Relaxed structures from a DFT study of gaseous B(CH2tBu)Cl2; name: dichloro(neopentyl)borane

They can include metastable forms and fragments. An ion may have rearranged or come apart. Learned potentials proposed many of the starting structures.

The neutral form of B(CH2tBu)Cl2 (1 B, 5 C, 2 Cl and 11 H atoms, singlet), relaxed in ωB97X-D3(BJ):
19
pbc="F F F"
B 1.265 1.728 -0.773
C -0.081 -1.407 1.213
C -0.165 -0.291 0.16
C -1.38 0.597 0.467
C -0.331 -0.924 -1.229
C 1.153 0.536 0.234
H 0.034 -0.988 2.226
H -0.995 -2.024 1.202
H 0.778 -2.07 1.02
H -1.518 1.377 -0.298
H -1.271 1.099 1.442
H -2.3 -0.009 0.496
H -0.46 -0.16 -2.012
H -1.218 -1.576 -1.25
H 0.547 -1.533 -1.498
H 1.252 0.93 1.259
H 1.998 -0.152 0.06
Cl 1.975 1.525 -2.365
Cl 0.716 3.341 -0.352

The cation of B(CH2tBu)Cl2 (1 B, 5 C, 2 Cl and 11 H atoms, charge +1, doublet), relaxed in ωB97X-D3(BJ):
19
pbc="F F F"
B 1.242 1.721 -0.779
C 0.009 -1.37 1.225
C -0.199 -0.211 0.068
C -1.403 0.629 0.456
C -0.35 -0.909 -1.273
C 1.154 0.426 0.325
H 0.103 -0.928 2.223
H -0.946 -1.913 1.127
H 0.854 -2.026 0.988
H -1.6 1.396 -0.31
H -1.265 1.13 1.426
H -2.303 -0.001 0.511
H -0.527 -0.172 -2.072
H -1.227 -1.573 -1.258
H 0.537 -1.504 -1.534
H 1.26 0.899 1.311
H 2.016 -0.207 0.073
Cl 1.958 1.383 -2.286
Cl 0.688 3.23 -0.221

The anion of B(CH2tBu)Cl2 (1 B, 5 C, 2 Cl and 11 H atoms, charge -1, doublet), relaxed in ωB97X-D3(BJ):
19
pbc="F F F"
B 2.191 0.155 -0.705
C -0.049 -1.167 1.073
C -0.393 -0.045 0.084
C -1.529 0.808 0.672
C -0.869 -0.666 -1.237
C 0.842 0.853 -0.18
H 0.336 -0.753 2.02
H -0.942 -1.781 1.298
H 0.736 -1.818 0.661
H -1.793 1.635 -0.01
H -1.227 1.254 1.636
H -2.44 0.205 0.846
H -1.173 0.118 -1.952
H -1.732 -1.339 -1.076
H -0.047 -1.237 -1.697
H 0.544 1.617 -0.922
H 1.066 1.411 0.755
Cl 3.33 -0.454 0.656
Cl 3.15 1.204 -1.922
